Relaxed structures from a DFT study of atomic H adsorbed on Rh(111) precovered with 11.9 O per nm²

They can include metastable forms and reference structures, such as a clean host or a free molecule. Learned potentials proposed many of the starting structures, and made any amorphous part.

A slab (O12Rh64), relaxed in rev-vdW-DF2 with the first 32 atoms held:
76
Lattice="10.7803 0 0 -5.3901 9.336 0 0 0 22.5" pbc="T T F"
Rh 0 1.556 6
Rh 2.695 1.556 6
Rh 5.39 1.556 6
Rh 8.085 1.556 6
Rh -1.347 3.89 6
Rh 1.347 3.89 6
Rh 4.043 3.89 6
Rh 6.738 3.89 6
Rh -2.695 6.224 6
Rh 0 6.224 6
Rh 2.695 6.224 6
Rh 5.39 6.224 6
Rh -4.043 8.558 6
Rh -1.348 8.558 6
Rh 1.348 8.558 6
Rh 4.043 8.558 6
Rh 1.347 0.778 8.2
Rh 4.043 0.778 8.2
Rh 6.738 0.778 8.2
Rh 9.433 0.778 8.2
Rh 0 3.112 8.2
Rh 2.695 3.112 8.2
Rh 5.39 3.112 8.2
Rh 8.085 3.112 8.2
Rh -1.347 5.446 8.2
Rh 1.347 5.446 8.2
Rh 4.043 5.446 8.2
Rh 6.738 5.446 8.2
Rh -2.695 7.78 8.2
Rh 0 7.78 8.2
Rh 2.695 7.78 8.2
Rh 5.39 7.78 8.2
Rh 6.743 2.331 10.347
Rh 2.701 4.665 10.347
Rh -1.342 6.999 10.347
Rh -5.385 9.333 10.347
Rh 5.378 0.007 10.371
Rh -1.338 2.333 10.385
Rh 1.336 2.341 10.371
Rh 4.048 2.326 10.385
Rh 0.006 4.66 10.385
Rh 5.4 4.667 10.385
Rh 8.073 4.675 10.371
Rh -4.037 6.994 10.385
Rh 1.357 7.001 10.385
Rh 4.031 7.009 10.371
Rh -2.685 9.335 10.385
Rh 2.701 9.328 10.385
Rh 2.719 1.542 12.605
Rh 5.348 1.538 12.635
Rh -0.006 1.601 12.636
Rh -1.324 3.876 12.605
Rh 1.305 3.872 12.635
Rh 6.732 3.935 12.636
Rh -2.737 6.206 12.635
Rh 5.414 6.21 12.605
Rh 2.689 6.269 12.636
Rh 1.371 8.544 12.605
Rh 4 8.54 12.635
Rh -1.354 8.603 12.636
Rh 8.06 1.57 12.718
Rh 4.018 3.904 12.718
Rh -0.025 6.238 12.718
Rh -4.068 8.572 12.718
O 6.69 0.73 13.851
O 1.365 0.842 13.851
O 9.45 0.768 13.852
O 2.647 3.064 13.851
O 5.407 3.102 13.852
O 8.102 3.176 13.851
O -1.395 5.398 13.851
O 1.365 5.436 13.852
O 4.06 5.51 13.851
O 5.342 7.732 13.851
O -2.678 7.769 13.852
O 0.017 7.844 13.851

A slab (O12Rh64), relaxed in rev-vdW-DF2 with the first 32 atoms held:
76
Lattice="10.7803 0 0 -5.3901 9.336 0 0 0 22.5" pbc="T T F"
Rh 0 1.556 6
Rh 2.695 1.556 6
Rh 5.39 1.556 6
Rh 8.085 1.556 6
Rh -1.347 3.89 6
Rh 1.347 3.89 6
Rh 4.043 3.89 6
Rh 6.738 3.89 6
Rh -2.695 6.224 6
Rh 0 6.224 6
Rh 2.695 6.224 6
Rh 5.39 6.224 6
Rh -4.043 8.558 6
Rh -1.348 8.558 6
Rh 1.348 8.558 6
Rh 4.043 8.558 6
Rh 1.347 0.778 8.2
Rh 4.043 0.778 8.2
Rh 6.738 0.778 8.2
Rh 9.433 0.778 8.2
Rh 0 3.112 8.2
Rh 2.695 3.112 8.2
Rh 5.39 3.112 8.2
Rh 8.085 3.112 8.2
Rh -1.347 5.446 8.2
Rh 1.347 5.446 8.2
Rh 4.043 5.446 8.2
Rh 6.738 5.446 8.2
Rh -2.695 7.78 8.2
Rh 0 7.78 8.2
Rh 2.695 7.78 8.2
Rh 5.39 7.78 8.2
Rh 2.694 4.659 10.304
Rh 8.086 0.003 10.372
Rh 1.356 2.33 10.374
Rh 4.044 2.329 10.373
Rh 6.746 2.332 10.37
Rh 9.428 2.332 10.371
Rh -2.695 4.678 10.375
Rh -0.011 4.675 10.357
Rh 5.404 4.676 10.356
Rh -4.04 7.006 10.413
Rh -1.348 7.007 10.41
Rh 1.348 7 10.391
Rh 4.043 6.997 10.394
Rh -5.384 9.333 10.381
Rh -2.693 9.323 10.388
Rh -0.003 9.333 10.381
Rh 1.361 3.88 12.528
Rh 4.023 3.879 12.532
Rh -0.02 1.64 12.58
Rh 5.402 1.633 12.58
Rh 2.689 1.659 12.635
Rh -1.344 3.854 12.578
Rh 6.729 3.854 12.58
Rh 2.691 6.18 12.627
Rh 1.403 8.573 12.597
Rh 3.976 8.576 12.588
Rh -2.702 6.217 12.771
Rh 0.007 6.222 12.776
Rh 5.37 6.223 12.786
Rh -4.082 8.634 12.804
Rh -1.323 8.63 12.797
Rh 8.081 1.562 12.903
O 1.308 0.976 13.88
O 4.07 0.971 13.878
O -1.226 2.419 13.943
O 6.603 2.416 13.943
O -1.343 5.326 13.885
O 1.389 5.309 13.858
O 3.989 5.309 13.862
O 6.725 5.325 13.888
O -2.702 7.811 13.938
O 0.125 7.852 13.9
O 5.251 7.857 13.9
O 2.691 9.208 13.96

A slab (O12Rh64), relaxed in rev-vdW-DF2 with the first 32 atoms held:
76
Lattice="10.7803 0 0 -5.3901 9.336 0 0 0 22.5" pbc="T T F"
Rh 0 1.556 6
Rh 2.695 1.556 6
Rh 5.39 1.556 6
Rh 8.085 1.556 6
Rh -1.347 3.89 6
Rh 1.347 3.89 6
Rh 4.043 3.89 6
Rh 6.738 3.89 6
Rh -2.695 6.224 6
Rh 0 6.224 6
Rh 2.695 6.224 6
Rh 5.39 6.224 6
Rh -4.043 8.558 6
Rh -1.348 8.558 6
Rh 1.348 8.558 6
Rh 4.043 8.558 6
Rh 1.347 0.778 8.2
Rh 4.043 0.778 8.2
Rh 6.738 0.778 8.2
Rh 9.433 0.778 8.2
Rh 0 3.112 8.2
Rh 2.695 3.112 8.2
Rh 5.39 3.112 8.2
Rh 8.085 3.112 8.2
Rh -1.347 5.446 8.2
Rh 1.347 5.446 8.2
Rh 4.043 5.446 8.2
Rh 6.738 5.446 8.2
Rh -2.695 7.78 8.2
Rh 0 7.78 8.2
Rh 2.695 7.78 8.2
Rh 5.39 7.78 8.2
Rh 2.693 4.666 10.317
Rh 2.703 0.002 10.379
Rh 8.075 0.009 10.359
Rh 1.347 2.333 10.388
Rh 4.041 2.33 10.396
Rh 6.746 2.327 10.382
Rh 9.431 2.333 10.361
Rh -0.001 4.666 10.384
Rh 5.39 4.659 10.369
Rh 8.086 4.665 10.374
Rh -4.039 7.005 10.396
Rh -1.348 7.002 10.39
Rh 1.346 6.999 10.378
Rh 4.047 7.002 10.382
Rh -0.001 9.334 10.386
Rh 5.392 9.327 10.367
Rh 4.012 8.568 12.52
Rh -0.069 1.56 12.576
Rh 5.419 1.603 12.598
Rh -1.329 3.812 12.587
Rh 6.713 3.834 12.614
Rh 1.344 3.891 12.622
Rh 4.043 3.918 12.648
Rh 2.717 6.251 12.605
Rh 5.384 6.282 12.641
Rh -4.139 8.563 12.627
Rh 1.414 8.584 12.6
Rh -2.722 6.178 12.715
Rh -0.018 6.235 12.731
Rh 2.644 1.542 12.787
Rh -1.339 8.584 12.76
Rh 8.059 1.546 13.009
O 1.382 5.457 13.829
O 1.172 0.749 13.882
O 4.124 0.85 13.882
O 2.681 3.16 13.869
O -1.363 5.325 13.857
O 6.668 5.382 13.85
O 4.058 5.535 13.856
O -2.802 7.79 13.857
O 0.108 7.837 13.872
O -1.201 2.401 13.972
O 6.565 2.42 13.998
O 2.799 9.118 13.965

A slab (O12Rh64), relaxed in rev-vdW-DF2 with the first 32 atoms held:
76
Lattice="10.7803 0 0 -5.3901 9.336 0 0 0 22.5" pbc="T T F"
Rh 0 1.556 6
Rh 2.695 1.556 6
Rh 5.39 1.556 6
Rh 8.085 1.556 6
Rh -1.347 3.89 6
Rh 1.347 3.89 6
Rh 4.043 3.89 6
Rh 6.738 3.89 6
Rh -2.695 6.224 6
Rh 0 6.224 6
Rh 2.695 6.224 6
Rh 5.39 6.224 6
Rh -4.043 8.558 6
Rh -1.348 8.558 6
Rh 1.348 8.558 6
Rh 4.043 8.558 6
Rh 1.347 0.778 8.2
Rh 4.043 0.778 8.2
Rh 6.738 0.778 8.2
Rh 9.433 0.778 8.2
Rh 0 3.112 8.2
Rh 2.695 3.112 8.2
Rh 5.39 3.112 8.2
Rh 8.085 3.112 8.2
Rh -1.347 5.446 8.2
Rh 1.347 5.446 8.2
Rh 4.043 5.446 8.2
Rh 6.738 5.446 8.2
Rh -2.695 7.78 8.2
Rh 0 7.78 8.2
Rh 2.695 7.78 8.2
Rh 5.39 7.78 8.2
Rh 2.694 4.669 10.312
Rh 5.398 0.005 10.359
Rh 8.087 0.005 10.377
Rh 10.774 0.004 10.361
Rh 1.351 2.333 10.383
Rh 4.049 2.33 10.381
Rh 6.744 2.33 10.377
Rh 9.428 2.33 10.377
Rh 0.001 4.665 10.382
Rh 5.397 4.665 10.382
Rh 8.086 4.659 10.36
Rh -4.032 7.003 10.395
Rh -1.35 7.004 10.393
Rh 1.35 7.003 10.382
Rh 4.046 7 10.383
Rh -2.69 9.326 10.395
Rh -0.046 1.604 12.601
Rh 5.42 1.597 12.609
Rh -1.334 3.846 12.611
Rh 6.717 3.844 12.608
Rh 1.339 3.889 12.613
Rh 4.038 3.894 12.621
Rh -2.702 6.233 12.644
Rh 2.693 6.233 12.614
Rh -4.051 8.562 12.647
Rh -1.36 8.561 12.644
Rh 1.393 8.57 12.608
Rh 3.98 8.574 12.602
Rh 2.688 1.536 12.724
Rh -0.03 6.243 12.716
Rh 5.404 6.242 12.725
Rh 8.08 1.561 13.028
O 2.687 3.126 13.845
O 1.351 5.446 13.834
O 4.028 5.447 13.846
O 1.266 0.778 13.857
O 4.108 0.774 13.859
O -1.393 5.396 13.86
O 6.774 5.391 13.858
O 0.022 7.847 13.859
O 5.35 7.851 13.86
O -1.203 2.429 13.99
O 6.576 2.428 13.988
O 2.685 9.164 13.989

A slab (HO12Rh64), relaxed in rev-vdW-DF2 with the first 32 atoms held:
77
Lattice="10.7803 0 0 -5.3901 9.336 0 0 0 20" pbc="T T F"
Rh 0 1.556 6
Rh 2.695 1.556 6
Rh 5.39 1.556 6
Rh 8.085 1.556 6
Rh -1.347 3.89 6
Rh 1.347 3.89 6
Rh 4.043 3.89 6
Rh 6.738 3.89 6
Rh -2.695 6.224 6
Rh 0 6.224 6
Rh 2.695 6.224 6
Rh 5.39 6.224 6
Rh -4.043 8.558 6
Rh -1.348 8.558 6
Rh 1.348 8.558 6
Rh 4.043 8.558 6
Rh 1.347 0.778 8.2
Rh 4.043 0.778 8.2
Rh 6.738 0.778 8.2
Rh 9.433 0.778 8.2
Rh 0 3.112 8.2
Rh 2.695 3.112 8.2
Rh 5.39 3.112 8.2
Rh 8.085 3.112 8.2
Rh -1.347 5.446 8.2
Rh 1.347 5.446 8.2
Rh 4.043 5.446 8.2
Rh 6.738 5.446 8.2
Rh -2.695 7.78 8.2
Rh 0 7.78 8.2
Rh 2.695 7.78 8.2
Rh 5.39 7.78 8.2
Rh 0.013 0.009 10.349
Rh 5.39 4.667 10.314
Rh 5.385 0.001 10.376
Rh -1.34 2.329 10.366
Rh 1.341 2.328 10.382
Rh 4.049 2.332 10.396
Rh 6.744 2.329 10.383
Rh -2.689 4.666 10.382
Rh 0 4.668 10.375
Rh 2.695 4.658 10.363
Rh -4.037 6.999 10.385
Rh -1.341 7.001 10.395
Rh 1.35 7.005 10.402
Rh 4.042 7.004 10.384
Rh -2.691 9.334 10.386
Rh 2.695 9.33 10.382
Rh 4.086 8.579 12.521
Rh 2.646 1.609 12.592
Rh 8.131 1.579 12.586
Rh -1.368 3.817 12.585
Rh 1.359 3.831 12.608
Rh 4.029 3.914 12.633
Rh 6.735 3.897 12.622
Rh 2.697 6.245 12.638
Rh 5.375 6.243 12.614
Rh -4.129 8.589 12.599
Rh -2.692 6.236 12.737
Rh 0.013 6.184 12.727
Rh 1.4 8.577 12.652
Rh 5.409 1.541 12.773
Rh -1.383 8.587 12.764
Rh 0.003 1.55 13.024
H 2.759 7.835 13.575
O 6.701 5.449 13.845
O 6.869 0.791 13.886
O 3.936 0.857 13.883
O 5.387 3.155 13.855
O -1.344 5.325 13.859
O 1.394 5.362 13.855
O 4.035 5.493 13.853
O -2.824 7.842 13.872
O 0.052 7.792 13.878
O 1.501 2.423 13.998
O 9.266 2.413 13.98
O 5.304 9.133 13.981

A slab (HO12Rh64), relaxed in rev-vdW-DF2 with the first 32 atoms held:
77
Lattice="10.7803 0 0 -5.3901 9.336 0 0 0 20" pbc="T T F"
Rh 0 1.556 6
Rh 2.695 1.556 6
Rh 5.39 1.556 6
Rh 8.085 1.556 6
Rh -1.347 3.89 6
Rh 1.347 3.89 6
Rh 4.043 3.89 6
Rh 6.738 3.89 6
Rh -2.695 6.224 6
Rh 0 6.224 6
Rh 2.695 6.224 6
Rh 5.39 6.224 6
Rh -4.043 8.558 6
Rh -1.348 8.558 6
Rh 1.348 8.558 6
Rh 4.043 8.558 6
Rh 1.347 0.778 8.2
Rh 4.043 0.778 8.2
Rh 6.738 0.778 8.2
Rh 9.433 0.778 8.2
Rh 0 3.112 8.2
Rh 2.695 3.112 8.2
Rh 5.39 3.112 8.2
Rh 8.085 3.112 8.2
Rh -1.347 5.446 8.2
Rh 1.347 5.446 8.2
Rh 4.043 5.446 8.2
Rh 6.738 5.446 8.2
Rh -2.695 7.78 8.2
Rh 0 7.78 8.2
Rh 2.695 7.78 8.2
Rh 5.39 7.78 8.2
Rh 0.012 0.006 10.371
Rh 1.344 2.325 10.392
Rh 4.026 2.324 10.361
Rh 6.763 2.313 10.385
Rh 9.43 2.329 10.354
Rh -2.672 4.679 10.37
Rh -0.005 4.664 10.392
Rh 2.676 4.67 10.35
Rh 5.388 4.693 10.381
Rh -1.349 6.992 10.388
Rh 1.36 7.008 10.374
Rh 4.037 7.002 10.395
Rh 6.732 7 10.353
Rh -2.7 9.33 10.393
Rh -0.007 9.319 10.351
Rh 2.695 9.323 10.392
H 5.381 3.098 11.445
Rh 0.025 1.54 12.648
Rh 2.64 1.535 12.621
Rh -1.356 3.935 12.642
Rh 6.707 3.882 12.649
Rh -2.67 6.211 12.645
Rh -0.048 6.208 12.606
Rh 2.683 6.275 12.643
Rh 1.376 8.539 12.648
Rh 4.001 8.545 12.608
Rh -4.055 8.603 12.643
Rh 5.383 1.582 12.693
Rh 8.1 1.566 12.746
Rh 1.352 3.905 12.726
Rh 4.053 3.886 12.693
Rh 5.394 6.247 12.744
Rh -1.344 8.571 12.727
O 6.723 0.748 13.885
O 9.473 0.724 13.865
O 3.991 0.83 13.872
O -0.032 3.103 13.862
O 2.705 3.056 13.871
O 8.068 3.175 13.872
O 6.774 5.413 13.872
O 1.308 5.513 13.854
O 4 5.46 13.884
O 0.027 7.728 13.855
O -2.728 7.77 13.862
O 5.356 7.855 13.864

A slab (HO12Rh64), relaxed in rev-vdW-DF2 with the first 32 atoms held:
77
Lattice="10.7803 0 0 -5.3901 9.336 0 0 0 20" pbc="T T F"
Rh 0 1.556 6
Rh 2.695 1.556 6
Rh 5.39 1.556 6
Rh 8.085 1.556 6
Rh -1.347 3.89 6
Rh 1.347 3.89 6
Rh 4.043 3.89 6
Rh 6.738 3.89 6
Rh -2.695 6.224 6
Rh 0 6.224 6
Rh 2.695 6.224 6
Rh 5.39 6.224 6
Rh -4.043 8.558 6
Rh -1.348 8.558 6
Rh 1.348 8.558 6
Rh 4.043 8.558 6
Rh 1.347 0.778 8.2
Rh 4.043 0.778 8.2
Rh 6.738 0.778 8.2
Rh 9.433 0.778 8.2
Rh 0 3.112 8.2
Rh 2.695 3.112 8.2
Rh 5.39 3.112 8.2
Rh 8.085 3.112 8.2
Rh -1.347 5.446 8.2
Rh 1.347 5.446 8.2
Rh 4.043 5.446 8.2
Rh 6.738 5.446 8.2
Rh -2.695 7.78 8.2
Rh 0 7.78 8.2
Rh 2.695 7.78 8.2
Rh 5.39 7.78 8.2
Rh 0.001 0.011 10.335
Rh -1.345 2.333 10.35
Rh 2.701 4.662 10.344
Rh 5.389 0.009 10.35
Rh 1.354 2.335 10.383
Rh 4.05 2.33 10.407
Rh 6.739 2.333 10.396
Rh 0.002 4.661 10.378
Rh 5.388 4.668 10.372
Rh 8.082 4.657 10.364
Rh -4.035 7.004 10.391
Rh -1.347 7.005 10.384
Rh 1.352 7.005 10.396
Rh 4.038 6.993 10.371
Rh -2.688 9.327 10.388
Rh 2.698 9.333 10.391
Rh 4.059 8.577 12.541
Rh -0.056 1.602 12.624
Rh 8.153 1.569 12.616
Rh -1.356 3.825 12.626
Rh 1.33 3.887 12.594
Rh 6.775 3.91 12.609
Rh 2.676 6.241 12.648
Rh -2.69 6.258 12.615
Rh -1.394 8.527 12.632
Rh -4.054 8.564 12.634
Rh 2.67 1.546 12.712
Rh -0.023 6.204 12.685
Rh 5.394 6.256 12.749
Rh 1.379 8.562 12.652
Rh 5.435 1.521 12.789
Rh 4.047 3.891 12.81
H 2.737 7.806 13.568
O -1.389 5.384 13.841
O 1.324 5.407 13.843
O -0.028 7.789 13.846
O 4.003 0.701 13.885
O 1.25 0.785 13.852
O 6.889 0.764 13.891
O 2.592 3.103 13.88
O 5.512 3.133 13.892
O 4.007 5.514 13.903
O 6.816 5.457 13.86
O 5.344 7.891 13.87
O 9.415 2.33 13.954

A slab (HO12Rh64), relaxed in rev-vdW-DF2 with the first 32 atoms held:
77
Lattice="10.7803 0 0 -5.3901 9.336 0 0 0 20" pbc="T T F"
Rh 0 1.556 6
Rh 2.695 1.556 6
Rh 5.39 1.556 6
Rh 8.085 1.556 6
Rh -1.347 3.89 6
Rh 1.347 3.89 6
Rh 4.043 3.89 6
Rh 6.738 3.89 6
Rh -2.695 6.224 6
Rh 0 6.224 6
Rh 2.695 6.224 6
Rh 5.39 6.224 6
Rh -4.043 8.558 6
Rh -1.348 8.558 6
Rh 1.348 8.558 6
Rh 4.043 8.558 6
Rh 1.347 0.778 8.2
Rh 4.043 0.778 8.2
Rh 6.738 0.778 8.2
Rh 9.433 0.778 8.2
Rh 0 3.112 8.2
Rh 2.695 3.112 8.2
Rh 5.39 3.112 8.2
Rh 8.085 3.112 8.2
Rh -1.347 5.446 8.2
Rh 1.347 5.446 8.2
Rh 4.043 5.446 8.2
Rh 6.738 5.446 8.2
Rh -2.695 7.78 8.2
Rh 0 7.78 8.2
Rh 2.695 7.78 8.2
Rh 5.39 7.78 8.2
Rh 2.702 4.662 10.344
Rh -5.381 9.333 10.344
Rh 5.378 0.007 10.365
Rh -1.337 2.333 10.389
Rh 1.339 2.339 10.372
Rh 4.051 2.326 10.387
Rh 6.746 2.331 10.35
Rh 0.006 4.659 10.389
Rh 5.4 4.667 10.389
Rh 8.073 4.675 10.371
Rh -4.037 6.994 10.389
Rh -1.341 6.997 10.35
Rh 1.356 7 10.398
Rh 4.031 7.008 10.381
Rh -2.684 9.333 10.387
Rh 2.701 9.33 10.398
Rh 2.725 1.539 12.603
Rh 5.351 1.538 12.637
Rh 0 1.612 12.633
Rh -1.328 3.879 12.606
Rh 1.299 3.863 12.633
Rh 6.733 3.937 12.636
Rh -2.738 6.205 12.636
Rh 2.684 6.23 12.649
Rh 5.417 6.209 12.617
Rh -1.351 8.601 12.637
Rh 1.349 8.557 12.625
Rh 4.032 8.565 12.649
Rh 8.061 1.576 12.736
Rh 4.018 3.903 12.719
Rh -0.03 6.235 12.736
Rh -4.066 8.573 12.719
H 2.669 7.795 13.601
O 5.405 3.1 13.848
O -2.677 7.773 13.847
O 1.372 0.844 13.851
O 6.675 0.755 13.868
O 9.473 0.808 13.868
O 2.651 3.058 13.851
O 8.099 3.186 13.859
O -1.405 5.397 13.859
O 1.342 5.396 13.868
O 4.076 5.487 13.863
O 5.371 7.731 13.864
O -0.012 7.846 13.868

A slab (HO12Rh64), relaxed in rev-vdW-DF2 with the first 32 atoms held:
77
Lattice="10.7803 0 0 -5.3901 9.336 0 0 0 20" pbc="T T F"
Rh 0 1.556 6
Rh 2.695 1.556 6
Rh 5.39 1.556 6
Rh 8.085 1.556 6
Rh -1.347 3.89 6
Rh 1.347 3.89 6
Rh 4.043 3.89 6
Rh 6.738 3.89 6
Rh -2.695 6.224 6
Rh 0 6.224 6
Rh 2.695 6.224 6
Rh 5.39 6.224 6
Rh -4.043 8.558 6
Rh -1.348 8.558 6
Rh 1.348 8.558 6
Rh 4.043 8.558 6
Rh 1.347 0.778 8.2
Rh 4.043 0.778 8.2
Rh 6.738 0.778 8.2
Rh 9.433 0.778 8.2
Rh 0 3.112 8.2
Rh 2.695 3.112 8.2
Rh 5.39 3.112 8.2
Rh 8.085 3.112 8.2
Rh -1.347 5.446 8.2
Rh 1.347 5.446 8.2
Rh 4.043 5.446 8.2
Rh 6.738 5.446 8.2
Rh -2.695 7.78 8.2
Rh 0 7.78 8.2
Rh 2.695 7.78 8.2
Rh 5.39 7.78 8.2
Rh 0.014 0.007 10.373
Rh 2.697 0.001 10.387
Rh 5.377 0.007 10.366
Rh 1.338 2.337 10.379
Rh 4.055 2.334 10.366
Rh 6.754 2.346 10.365
Rh 9.419 2.347 10.359
Rh -2.693 4.667 10.401
Rh 0.011 4.674 10.379
Rh 2.696 4.657 10.38
Rh 5.382 4.674 10.379
Rh -1.347 6.992 10.37
Rh 1.354 7.003 10.386
Rh 4.039 7.004 10.391
Rh 6.738 6.993 10.363
Rh 2.698 9.319 10.361
Rh -0.021 1.546 12.621
Rh 2.715 1.538 12.551
Rh 5.374 1.526 12.6
Rh 8.074 1.597 12.607
Rh -1.396 3.853 12.633
Rh 6.771 3.852 12.634
Rh 2.683 6.288 12.616
Rh -4.045 8.612 12.632
Rh -1.352 8.645 12.625
Rh 1.38 8.562 12.602
Rh 3.985 8.562 12.614
Rh -0.017 6.241 12.739
Rh 5.387 6.231 12.739
Rh -2.704 6.277 12.748
Rh 1.335 3.874 12.787
Rh 4.031 3.869 12.768
H 1.341 0.811 13.574
O 6.743 0.78 13.831
O 9.377 0.778 13.846
O 0.007 7.888 13.849
O 2.702 2.946 13.905
O 5.449 3.034 13.866
O -0.094 3.062 13.886
O -1.376 5.385 13.868
O 6.745 5.38 13.878
O 1.396 5.522 13.886
O 3.978 5.508 13.872
O -2.685 7.907 13.884
O 5.353 7.859 13.852
